Relaxed structures from a DFT study of the asymmetric 35.4° grain boundary (1 -4 1)/(-11 -4 5) (Σ27) in CsCl-type OsAl

They can include metastable forms and reference structures, such as a clean host or a free molecule. Learned potentials proposed many of the starting structures, and made any amorphous part.

A form of the boundary (128 Al and 128 Os atoms), relaxed in r2SCAN:
256
Lattice="9.9418 0 0.0024 -4.519 11.5035 -0.0039 -4.1051 -1.9981 31.0842" pbc="T T T"
Al -2.26 5.752 0
Os 2.711 5.752 0
Al -0.452 9.611 0.024
Os 4.518 9.597 0.016
Al 3.159 0.849 0.696
Os 8.128 0.853 0.693
Os 0.022 4.672 0.661
Al 4.981 4.672 0.696
Al -3.18 8.534 0.745
Os 1.794 8.534 0.725
Al 2.277 3.601 1.392
Os 7.247 3.601 1.366
Os -0.911 7.481 1.412
Al 4.058 7.484 1.44
Al -4.084 11.296 1.42
Os 0.891 11.305 1.429
Al -0.452 2.536 2.096
Os 4.517 2.52 2.098
Al 1.358 6.384 2.107
Os 6.336 6.39 2.147
Al 3.159 10.233 2.13
Os -1.833 10.253 2.149
Al -1.294 5.305 2.716
Os 1.787 1.475 2.844
Al 6.784 1.529 2.832
Os 3.659 5.3 2.809
Al 0.417 9.175 2.852
Os 5.432 9.195 2.878
Al 5.897 4.172 3.448
Os 9.013 0.439 3.548
Os 0.916 4.203 3.495
Os 2.694 8.122 3.54
Al 4.008 0.452 3.592
Al -2.285 8.14 3.551
Al 3.139 3.131 4.21
Os -1.78 3.226 4.214
Os -0.021 7.013 4.214
Al 4.922 7.106 4.227
Os 1.741 10.948 4.228
Al -3.221 10.942 4.347
Os -2.69 5.914 4.79
Al 2.277 5.908 4.769
Al 3.994 9.861 4.92
Al 0.431 2.11 5.001
Os 5.419 2.131 5.048
Os -1.004 9.831 5.029
Al 1.256 8.866 5.535
Al 7.714 1.152 5.597
Al -0.377 4.846 5.577
Os 4.523 4.86 5.561
Os 2.707 1.134 5.782
Os -3.782 8.827 5.883
Al -1.445 7.683 6.216
Al 6.865 3.781 6.294
Al 4.836 -0.029 6.434
Os 1.879 3.884 6.49
Os 3.407 7.808 6.464
Os -0.198 -0.01 6.552
Os 5.863 6.511 6.802
Os 1.082 6.661 6.789
Al 4.307 2.787 7.243
Os -0.79 2.871 7.25
Al -2.236 10.514 7.186
Os -1.738 5.568 7.622
Os 3.352 5.572 7.743
Al 1.309 1.486 7.783
Al 3.255 10.093 7.793
Os 6.6 0.982 7.875
Os 4.832 8.026 8.619
Os 0.852 5.113 8.74
Al -0.279 7.5 8.667
Os 3.71 0.806 8.802
Os -4.148 10.22 8.95
Al -2.62 3.213 8.986
Al 5.956 5.511 8.984
Al -1.048 0.925 9.07
Al 2.492 3.262 9.122
Os 2.198 7.826 9.207
Al 0.69 10.232 9.316
Al -2.823 8.013 9.741
Os 4.806 3.58 9.955
Os -1.571 5.756 10.084
Al 3.41 5.773 10.17
Al 5.984 1.305 10.341
Os 1.147 1.392 10.322
Al -0.24 3.506 10.264
Os 2.954 10.691 10.348
Al -2.036 10.684 10.471
Os -0.635 8.505 10.835
Al 4.231 8.525 10.978
Al 0.747 6.32 11.098
Os -4.264 6.396 11.191
Al 3.411 1.853 11.441
Os 1.998 4.079 11.394
Os -1.643 1.877 11.461
Al -2.986 4.134 11.468
Al -0.244 -0.32 11.642
Os 4.712 -0.364 11.68
Al 1.644 9.009 11.901
Os -3.373 9.046 12.006
Os 2.929 6.804 12.342
Al -2.024 6.862 12.381
Os -0.687 4.627 12.538
Al 4.305 4.568 12.48
Al 0.614 2.367 12.706
Os 5.62 2.369 12.658
Al 6.962 0.172 12.845
Os 2.011 0.19 12.894
Al -1.143 9.516 13.195
Os 3.827 9.552 13.183
Os 0.262 7.333 13.446
Al -4.745 7.376 13.503
Os -3.42 5.133 13.735
Al 1.567 5.09 13.716
Al -2.071 2.888 13.862
Os 2.911 2.863 13.859
Os -0.712 0.671 14.088
Al 4.27 0.665 14.05
Os 1.125 10.001 14.331
Al -3.852 10.022 14.37
Os -2.482 7.841 14.675
Al 2.499 7.845 14.655
Al -1.135 5.63 14.871
Os 3.839 5.612 14.853
Al 5.171 3.362 15.018
Os 0.184 3.382 15.053
Os 6.526 1.162 15.247
Al 1.536 1.174 15.272
Al -6.568 10.501 15.538
Os -1.597 10.501 15.538
Os -5.201 8.335 15.838
Al -0.211 8.323 15.813
Os 1.141 6.116 16.032
Al -3.846 6.136 16.067
Os -2.514 3.886 16.232
Al 2.46 3.868 16.213
Al -1.174 1.653 16.429
Os 3.808 1.656 16.41
Al 5.178 -0.524 16.714
Os 0.201 -0.503 16.753
Al -2.944 8.833 17.035
Os 2.037 8.827 16.997
Os -1.586 6.635 17.226
Al 3.397 6.61 17.223
Os 4.745 4.365 17.349
Al -0.242 4.407 17.368
Al 6.07 2.122 17.581
Os 1.063 2.165 17.639
Os -2.502 -0.055 17.902
Al 2.469 -0.018 17.89
Al -5.637 9.326 18.24
Os -0.686 9.307 18.191
Os -4.295 7.129 18.427
Al 0.711 7.131 18.379
Os 2.013 4.871 18.546
Al -2.98 4.93 18.605
Al 3.349 2.636 18.704
Os -1.603 2.694 18.743
Os 4.698 0.452 19.079
Al -0.318 0.489 19.183
Al 1.57 9.818 19.442
Os -3.387 9.861 19.404
Al 4.311 5.364 19.617
Al -2.085 7.644 19.644
Os 2.969 7.621 19.623
Os -0.672 5.419 19.69
Os 5.59 3.102 19.893
Al 0.578 3.177 19.987
Al -2.906 0.972 20.106
Os 1.96 0.993 20.25
Al 3.361 -1.186 20.614
Os -1.629 -1.193 20.737
Al -4.658 8.193 20.743
Al 1.566 5.992 20.821
Os 0.178 8.105 20.762
Al -2.084 3.724 20.914
Os 2.896 3.741 21.001
Os -3.481 5.917 21.129
Al 4.149 1.485 21.343
Al 0.635 -0.734 21.769
Os -0.872 1.671 21.878
Al -1.167 6.236 21.962
Al 2.373 8.573 22.014
Os 5.474 -0.722 22.135
Al -4.631 3.987 22.101
Al 3.945 6.284 22.099
Os 0.473 4.385 22.345
Os -2.384 8.692 22.282
Al 1.604 1.997 22.417
Os -3.506 1.472 22.466
Os -5.274 8.515 23.209
Al -1.93 -0.595 23.291
Os -2.026 3.925 23.341
Al 0.017 8.012 23.302
Os 3.064 3.93 23.463
Os 2.115 6.627 23.835
Al -2.981 6.711 23.842
Al 3.561 -1.016 23.899
Os 0.243 2.836 24.296
Os -4.537 2.987 24.282
Os 1.524 9.507 24.533
Os -2.082 1.69 24.62
Os -0.554 5.613 24.595
Al -3.511 9.527 24.651
Al -5.54 5.717 24.791
Al 2.77 1.814 24.869
Os 5.107 0.671 25.202
Os -1.382 8.364 25.303
Os -3.197 4.638 25.524
Al 1.702 4.652 25.507
Al -6.389 8.346 25.487
Al 0.069 0.632 25.55
Os -4.094 7.367 26.036
Os 2.329 -0.333 26.056
Al 0.895 7.388 26.083
Al -2.669 -0.363 26.165
Al -0.952 3.59 26.316
Os 4.015 3.583 26.295
Al 4.547 -1.444 26.738
Os -0.415 -1.45 26.857
Al -3.597 2.392 26.858
Os 1.346 2.485 26.87
Os 3.105 6.272 26.871
Al -1.813 6.366 26.875
Os -1.369 1.376 27.545
Al 3.611 1.358 27.534
Al -2.683 9.045 27.492
Os -7.688 9.058 27.536
Al -4.572 5.325 27.637
Os 0.41 5.294 27.589
Os -4.107 0.302 28.206
Al 0.908 0.323 28.233
Os -0.461 8.023 28.241
Os -2.334 4.197 28.276
Al -5.459 7.968 28.253
Al 2.619 4.193 28.369
Os 3.158 -0.755 28.936
Os -5.011 3.108 28.937
Al -1.834 -0.736 28.955
Al -0.033 3.114 28.978
Os -3.192 6.977 28.987
Al 1.778 6.962 28.989
Al -2.732 2.013 29.645
Os 0.435 -1.807 29.655
Al 5.409 -1.799 29.665
Os 2.236 2.017 29.673
Os -5.922 5.897 29.719
Al -0.952 5.896 29.692
Al 4.505 0.964 30.34
Os -0.468 0.964 30.36
Al -3.655 4.825 30.389
Os 1.303 4.826 30.423
Os -6.803 8.644 30.391
Al -1.834 8.649 30.388
Os -3.193 -0.099 31.069
Al 1.778 -0.113 31.061

A form of the boundary (136 Al and 136 Os atoms), relaxed in r2SCAN:
272
Lattice="9.9418 0 -0.0047 -4.519 11.5035 -0.0063 -1.8301 2.4317 32.9171" pbc="T T T"
Os 0 0 0
Al 4.971 0 0
Os 1.817 3.831 0.008
Al 6.773 3.844 0.018
Os 3.59 7.648 -0.007
Os -0.919 2.765 0.724
Al 4.07 2.78 0.72
Os 0.901 6.601 0.696
Al 5.866 6.607 0.696
Al -2.26 10.435 0.706
Os 2.727 10.429 0.676
Al 1.345 1.72 1.444
Os 6.327 1.714 1.425
Os -1.819 5.545 1.415
Al 3.152 5.547 1.419
Os 0.005 9.376 1.381
Al 4.978 9.359 1.397
Os 3.627 0.645 2.111
Al 8.574 0.633 2.127
Al 0.464 4.459 2.104
Os 5.409 4.491 2.137
Os -2.712 8.291 2.093
Al 2.252 8.297 2.115
Os 2.724 3.425 2.833
Os 4.503 7.233 2.818
Al -0.436 7.268 2.805
Os -3.626 11.081 2.817
Al 1.401 11.063 2.771
Al 7.651 3.418 2.852
Al -1.35 9.983 3.479
Os 3.623 9.99 3.509
Os -0.033 2.342 3.582
Al 4.958 2.392 3.574
Os 1.79 6.162 3.561
Al 6.735 6.181 3.566
Al 2.279 1.31 4.201
Os 7.216 1.313 4.245
Os -0.915 5.128 4.196
Al 5.887 8.914 4.199
Os 0.913 8.955 4.222
Al 4.072 5.132 4.292
Os 0.062 11.703 4.83
Al 1.323 4.046 4.908
Al 3.128 7.837 4.948
Os -1.788 7.859 4.929
Al 4.894 11.705 4.945
Os 6.32 4.053 5.041
Os -2.722 10.669 5.532
Al 2.3 10.665 5.615
Os 3.55 3.037 5.734
Al 8.575 3.052 5.725
Al 0.454 6.81 5.675
Os 5.393 6.833 5.74
Os 0.88 1.9 6.341
Al -2.291 5.751 6.291
Os 4.509 9.546 6.297
Al -0.458 9.619 6.288
Al 5.827 1.978 6.357
Os 2.648 5.643 6.52
Al 3.268 0.778 6.782
Al -3.095 8.617 6.943
Os 1.76 8.566 7.036
Os 8.07 0.978 7.127
Al 4.951 4.727 7.154
Al -4.114 11.215 7.563
Os 1.163 4.018 7.682
Os -1.008 7.434 7.745
Al 3.872 7.486 7.723
Os 0.95 11.421 7.75
Os 7.023 3.6 8.227
Os -0.905 4.906 8.408
Al 3.33 10.326 8.359
Os -1.762 10.424 8.417
Al 1.384 6.592 8.648
Os 1.965 1.649 8.709
Al 6.697 6.401 9.021
Os 5.513 8.797 9.021
Al 0.319 9.086 8.964
Al -0.718 2.117 9.197
Os 4.453 1.59 9.302
Al 3.07 3.983 9.373
Os 2.667 8.615 9.984
Os -3.837 11.289 10.045
Os 5.434 4.334 10.119
Al 1.482 11.039 10.134
Al -2.218 8.813 10.23
Os -0.865 6.672 10.318
Al 4.15 6.616 10.383
Al 0.47 4.496 10.592
Al 6.779 2.216 10.725
Os 1.683 2.259 11.034
Al -1.34 11.522 10.981
Os 3.796 11.593 10.96
Os -0.017 9.35 11.369
Al 4.909 9.256 11.411
Os 6.362 7.105 11.456
Al 1.346 7.127 11.558
Os 2.709 4.906 11.716
Al 7.683 4.916 11.657
Os -0.862 2.721 11.91
Al 4.111 2.791 11.895
Os 0.876 12.097 12.209
Al 2.295 9.827 12.423
Os -2.728 9.884 12.484
Al -4.083 12.041 12.457
Os 3.594 7.575 12.7
Al -1.392 7.653 12.738
Al 4.995 5.413 12.843
Os -0.041 5.465 12.899
Os 6.347 3.253 13.056
Al 1.32 3.333 13.309
Al 7.67 1.05 13.365
Os 2.73 1.113 13.36
Os 4.486 10.339 13.663
Al -0.48 10.389 13.665
Al 5.862 8.139 13.852
Os 0.89 8.167 13.89
Al 2.214 5.938 14.11
Os 7.204 5.937 14.085
Al -1.381 3.765 14.311
Os 3.635 3.759 14.324
Os -0.036 1.584 14.646
Al 4.982 1.574 14.566
Al -3.17 10.883 14.829
Os 1.792 10.853 14.781
Al 3.153 8.628 15.027
Os -1.836 8.668 15.063
Os 4.509 6.427 15.263
Al -0.486 6.466 15.28
Al 5.875 4.231 15.489
Os 0.87 4.28 15.57
Os 7.225 2.046 15.739
Al 2.246 2.073 15.758
Al 4.047 11.339 15.967
Os -0.928 11.382 15.997
Os 5.407 9.149 16.223
Al 0.422 9.175 16.232
Os 1.789 6.956 16.459
Al 6.76 6.956 16.454
Al 3.155 4.736 16.686
Os -1.83 4.762 16.695
Os 4.505 2.53 16.921
Al -0.47 2.572 16.951
Al 1.331 11.838 17.16
Os -3.648 11.865 17.179
Os 2.707 9.631 17.348
Al -2.298 9.68 17.429
Al 4.063 7.445 17.638
Os -0.932 7.484 17.655
Os 5.413 5.243 17.855
Al 0.424 5.283 17.891
Al 6.747 3.028 18.089
Os 1.785 3.058 18.137
Os 3.613 12.328 18.272
Al -1.405 12.337 18.352
Al 4.958 10.146 18.607
Os -0.057 10.152 18.594
Os -3.627 7.974 18.833
Al 1.363 7.973 18.808
Os 2.687 5.745 19.027
Al -2.285 5.772 19.066
Al 4.058 3.522 19.253
Os -0.909 3.572 19.255
Al 2.257 10.579 19.609
Os 0.847 12.798 19.558
Al -4.093 12.862 19.553
Os -2.77 10.658 19.862
Os 3.618 8.446 20.019
Al -1.418 8.498 20.075
Os -0.017 6.336 20.218
Al 4.97 6.258 20.18
Os 6.305 4.027 20.434
Al 7.66 1.87 20.461
Al 1.282 4.084 20.495
Os 2.702 1.814 20.709
Al -0.534 11.12 21.023
Os 4.439 11.19 21.008
Os 0.868 9.005 21.202
Al 5.836 8.995 21.256
Al 2.232 6.784 21.36
Os 3.594 4.561 21.549
Al -1.331 4.655 21.507
Os -2.784 6.806 21.462
Al 4.917 2.389 21.937
Os 1.895 11.652 21.884
Os -0.219 2.318 21.958
Al -3.202 11.695 22.193
Al 3.107 9.416 22.326
Al -0.573 7.295 22.535
Os 4.443 7.239 22.6
Al 5.796 5.098 22.688
Al 2.095 2.872 22.784
Os -1.856 9.578 22.799
Os 7.415 2.622 22.873
Os 0.911 5.296 22.934
Al 0.507 9.928 23.545
Os -0.876 12.322 23.616
Al 4.295 11.794 23.721
Os -1.935 5.114 23.897
Al -3.12 7.51 23.897
Al 3.259 4.825 23.954
Os 1.612 12.262 24.209
Al 2.194 7.319 24.269
Os 5.339 3.487 24.501
Os 4.482 9.005 24.51
Al 0.247 3.585 24.559
Os -3.446 10.311 24.691
Os 2.627 2.491 25.168
Al -0.295 6.425 25.195
Os 4.585 6.477 25.173
Os 2.414 9.893 25.236
Al 7.691 2.696 25.355
Al -1.373 9.184 25.764
Os -4.493 12.933 25.791
Os 1.818 5.345 25.882
Al 6.673 5.294 25.975
Al 0.31 13.133 26.136
Os 0.929 8.269 26.398
Al 4.035 4.292 26.63
Os -0.932 4.365 26.621
Al 5.868 8.16 26.627
Al -2.249 11.934 26.561
Os 2.698 12.011 26.577
Os -1.816 7.078 27.178
Al 3.123 7.101 27.243
Os 0.027 10.874 27.184
Al 4.944 10.859 27.189
Al 1.277 3.246 27.303
Os 6.299 3.242 27.386
Os -2.743 9.858 27.877
Al -1.317 2.207 27.973
Al 0.449 6.074 27.97
Os 5.365 6.052 27.989
Al 2.255 9.865 28.01
Os 3.515 2.208 28.088
Al -0.494 8.779 28.626
Al -2.31 4.997 28.719
Os 2.664 4.956 28.696
Os 4.492 8.783 28.722
Os -3.638 12.598 28.673
Al 1.299 12.601 28.717
Al -1.38 11.519 29.344
Os 3.61 11.569 29.336
Os -0.046 3.921 29.409
Al 4.927 3.928 29.439
Al -3.158 7.73 29.352
Os 1.787 7.749 29.357
Al 2.177 2.848 30.147
Os 7.203 2.83 30.101
Al 4.013 6.644 30.113
Os -0.926 6.678 30.1
Al -4.074 10.493 30.066
Os 0.853 10.486 30.085
Al 1.326 5.614 30.803
Os 6.29 5.62 30.825
Os -1.832 9.42 30.781
Al 3.114 9.452 30.814
Al -4.997 13.278 30.791
Os -0.049 13.266 30.807
Os 3.573 4.535 31.537
Al -1.401 4.553 31.521
Al 0.425 8.364 31.499
Os 5.396 8.366 31.503
Os -2.749 12.197 31.493
Al 2.232 12.191 31.474
Os 0.85 3.482 32.242
Al 5.837 3.476 32.212
Al -2.289 7.304 32.222
Os 2.676 7.31 32.222
Al -0.493 11.131 32.198
Os 4.496 11.146 32.194
Al -3.195 10.067 32.9

A form of the boundary (139 Al and 139 Os atoms), relaxed in r2SCAN:
278
Lattice="9.9418 0 0.007 -4.519 11.5035 -0.0006 -2.3095 -3.7051 33.6105" pbc="T T T"
Os -2.259 5.752 0
Al 2.711 5.752 0
Os -0.458 9.595 0.013
Al 4.5 9.587 0.019
Os 3.17 0.849 0.694
Al 8.13 0.845 0.709
Al 0.009 4.682 0.697
Os 4.985 4.685 0.698
Os -3.173 8.534 0.723
Al 1.792 8.533 0.728
Os 2.282 3.613 1.392
Al 7.254 3.599 1.384
Al -0.915 7.468 1.426
Os 4.054 7.456 1.425
Os -4.073 11.285 1.401
Al 0.895 11.291 1.429
Os -0.432 2.546 2.087
Al 4.536 2.533 2.102
Os 1.348 6.403 2.126
Al 6.333 6.417 2.122
Al -1.817 10.24 2.131
Os 3.144 10.226 2.137
Al 1.806 1.459 2.808
Os 6.781 1.468 2.824
Os -1.35 5.332 2.812
Al 3.621 5.312 2.813
Al 5.406 9.168 2.842
Os 0.425 9.172 2.857
Al 9.043 0.45 3.519
Al 0.926 4.25 3.477
Os 5.928 4.251 3.48
Os 4.054 0.409 3.572
Os -2.252 8.135 3.56
Al 2.685 8.112 3.565
Os 3.169 3.127 4.203
Al 8.157 3.13 4.177
Os 4.968 7.05 4.231
Al -0.038 7.054 4.28
Os -3.185 10.857 4.263
Al 1.754 10.88 4.293
Os 0.464 2.125 4.918
Al 5.419 2.103 4.909
Al -2.717 6.047 4.921
Os 2.26 5.951 4.919
Al -0.955 9.862 5.05
Os 4.008 9.887 4.954
Al 4.559 4.824 5.452
Os -0.462 4.844 5.552
Al -3.688 8.768 5.638
Al 2.701 1.017 5.71
Os 7.651 1.043 5.772
Os 1.275 8.769 5.751
Al 1.843 3.765 6.238
Al 3.548 7.78 6.249
Al 0.031 0.09 6.293
Os 6.779 3.817 6.27
Os 5.029 0.079 6.542
Os -1.468 7.814 6.526
Al 0.816 6.587 6.908
Al -0.859 2.725 7.023
Os 5.68 6.654 7.11
Os 4.16 2.752 7.21
Al 2.609 10.37 7.17
Os -2.496 10.407 7.285
Al -1.762 5.566 7.436
Os 3.325 5.521 7.464
Os 1.513 1.778 7.95
Al 0.025 9.418 7.932
Os 6.516 1.92 7.974
Os 0.569 4.431 8.325
Al 3.575 0.334 8.513
Os 5.58 4.464 8.479
Al -4.384 8.922 8.504
Os 8.923 -0.159 8.563
Al 1.981 6.393 9.348
Os -2.825 6.789 9.273
Os 3.104 4.003 9.432
Os 6.036 -0.213 9.498
Al -0.381 2.102 9.636
Al -1.7 4.411 9.593
Os -1.929 9.049 9.67
Al 1.236 -0.203 9.769
Al 4.707 2.152 9.839
Os 4.438 6.71 9.886
Al 2.962 9.146 9.985
Al -0.556 6.9 10.402
Os 7.033 2.507 10.608
Os 0.687 4.649 10.798
Al 2.022 2.387 10.931
Al 5.675 4.701 10.887
Al 8.256 0.223 11.016
Os 3.426 0.282 11.016
Os -4.727 9.601 11.039
Al 0.226 9.571 11.091
Os 1.628 7.409 11.508
Al -3.433 7.442 11.611
Al 3.019 5.232 11.774
Os -1.985 5.278 11.844
Os 0.622 0.775 12.14
Al 5.682 0.773 12.137
Al -0.741 3.018 12.132
Os 4.256 2.986 12.099
Al -2.508 10.077 12.328
Os 2.443 10.051 12.346
Al 3.908 7.921 12.564
Os -1.111 7.952 12.659
Os 5.194 5.727 13.032
Al 0.229 5.779 13.066
Os 1.576 3.533 13.193
Al 6.573 3.492 13.176
Os 7.88 1.279 13.335
Al 2.869 1.262 13.4
Al -0.721 -0.93 13.515
Os 4.279 -0.905 13.548
Os -3.856 8.448 13.865
Al 1.107 8.421 13.874
Os 2.524 6.245 14.115
Al -2.468 6.272 14.153
Os -1.149 4.03 14.406
Al 3.819 4.011 14.411
Al 0.203 1.794 14.525
Os 5.176 1.782 14.538
Al 6.529 -0.422 14.743
Os 1.536 -0.434 14.786
Al -1.572 8.923 15.016
Os 3.385 8.908 14.991
Os -0.228 6.739 15.354
Al 4.749 6.747 15.352
Al 1.138 4.528 15.524
Os 6.103 4.524 15.53
Al -2.517 2.281 15.725
Os 2.448 2.28 15.742
Os -1.143 0.084 15.916
Al 3.815 0.071 15.911
Os 0.673 9.409 16.231
Al -4.333 9.402 16.251
Os -2.927 7.238 16.493
Al 2.055 7.231 16.466
Al -1.596 5.017 16.738
Os 3.38 5.017 16.728
Os -0.243 2.789 16.885
Al 4.733 2.789 16.875
Al 1.082 0.575 17.147
Os 6.064 0.568 17.12
Os 2.464 -1.603 17.382
Al 7.47 -1.596 17.362
Al -0.678 7.735 17.702
Os 4.28 7.722 17.697
Os 0.689 5.526 17.871
Al 5.654 5.525 17.888
Os -2.967 3.282 18.083
Al 1.999 3.278 18.089
Al -1.612 1.059 18.261
Os 3.365 1.067 18.259
Os -0.248 -1.102 18.622
Al 4.709 -1.118 18.597
Os 1.601 8.24 18.827
Al -3.392 8.228 18.87
Os -2.039 6.024 19.075
Al 2.934 6.011 19.088
Al -0.683 3.795 19.202
Os 4.285 3.776 19.207
Al 5.605 1.534 19.46
Os 0.613 1.561 19.498
Al 2.03 -0.615 19.739
Os 6.992 -0.642 19.748
Os -1.142 8.711 20.065
Al 3.858 8.735 20.098
Al 0.268 6.544 20.213
Os -4.743 6.527 20.278
Al -3.436 4.314 20.437
Os 1.561 4.273 20.42
Al 2.908 2.026 20.547
Os -2.057 2.078 20.581
Al -0.771 -0.115 21.049
Os 4.247 -0.146 20.954
Al 5.645 -2.271 21.285
Os 0.693 -2.245 21.267
Os -1.119 4.82 21.514
Al 3.878 4.788 21.481
Al -2.545 7.033 21.476
Os 2.515 7.031 21.472
Os 5.122 2.528 21.769
Al 0.118 2.574 21.839
Al 6.57 0.363 22.002
Os 1.509 0.397 22.105
Al 2.911 -1.765 22.522
Os 7.864 -1.795 22.574
Os -0.289 7.524 22.597
Al -5.12 7.583 22.597
Al -2.538 3.104 22.726
Al 1.115 5.418 22.682
Os 2.45 3.156 22.815
Os -3.896 5.299 23.005
Al 3.693 0.906 23.211
Al 0.175 -1.34 23.628
Os -1.301 1.096 23.727
Al -1.57 5.654 23.774
Al 1.901 8.009 23.844
Os 5.066 -1.243 23.943
Al 4.837 3.395 24.02
Al 3.518 5.704 23.977
Os -2.899 8.019 24.115
Os 0.033 3.803 24.181
Os 5.962 1.017 24.34
Al 1.156 1.413 24.265
Al 7.521 -1.117 25.109
Os -2.443 3.342 25.134
Al -0.438 7.472 25.1
Os -5.786 7.965 25.05
Os 2.568 3.374 25.288
Os -3.379 5.886 25.638
Al 3.112 -1.613 25.681
Os 1.624 6.028 25.663
Os -0.189 2.284 26.149
Al 4.899 2.24 26.177
Os 5.633 -2.601 26.328
Al 0.527 -2.564 26.443
Os -1.023 5.053 26.403
Os -2.544 1.152 26.503
Al 3.996 5.081 26.59
Al 2.321 1.219 26.705
Os 4.604 -0.008 27.087
Os -1.892 7.727 27.071
Os -3.642 3.989 27.343
Al 3.106 7.716 27.32
Al -0.411 0.026 27.364
Al 1.293 4.041 27.375
Os -4.514 6.763 27.841
Os 1.862 -0.963 27.862
Al 0.436 6.789 27.903
Al 6.825 -0.962 27.975
Os 3.599 2.962 28.061
Al -1.422 2.982 28.161
Al 4.092 -2.056 28.563
Os -0.871 -2.082 28.659
Al 5.854 1.758 28.692
Os 0.877 1.854 28.694
Al -2.282 5.703 28.704
Os 2.673 5.681 28.695
Al 1.382 -3.074 29.32
Os 6.322 -3.051 29.35
Al 3.175 0.751 29.333
Os -1.832 0.756 29.382
Al -5.02 4.676 29.436
Os -0.032 4.679 29.41
Al 0.452 -0.306 30.048
Os -0.917 7.397 30.041
Os 5.389 -0.329 30.053
Os -2.791 3.555 30.133
Al 2.211 3.556 30.136
Al -5.906 7.356 30.094
Al -2.269 -1.362 30.771
Os 2.712 -1.366 30.756
Al -0.484 2.494 30.8
Os 4.487 2.474 30.801
Os -3.645 6.338 30.789
Al 1.331 6.347 30.805
Os -0.007 -2.42 31.476
Al 4.954 -2.434 31.482
Al -3.196 1.389 31.491
Os 1.789 1.403 31.487
Al -1.399 5.273 31.511
Os 3.568 5.26 31.526
Al 2.242 -3.485 32.184
Os 7.21 -3.479 32.212
Al 4.051 0.338 32.186
Os -0.917 0.35 32.187
Al -4.117 4.207 32.229
Os 0.855 4.193 32.221
Al 1.345 -0.727 32.885
Os 6.31 -0.728 32.89
Os -1.848 3.121 32.915
Al 3.128 3.124 32.916
Al -4.993 6.96 32.904
Os -0.033 6.957 32.919
Al -1.363 -1.781 33.594
Os 3.595 -1.789 33.6
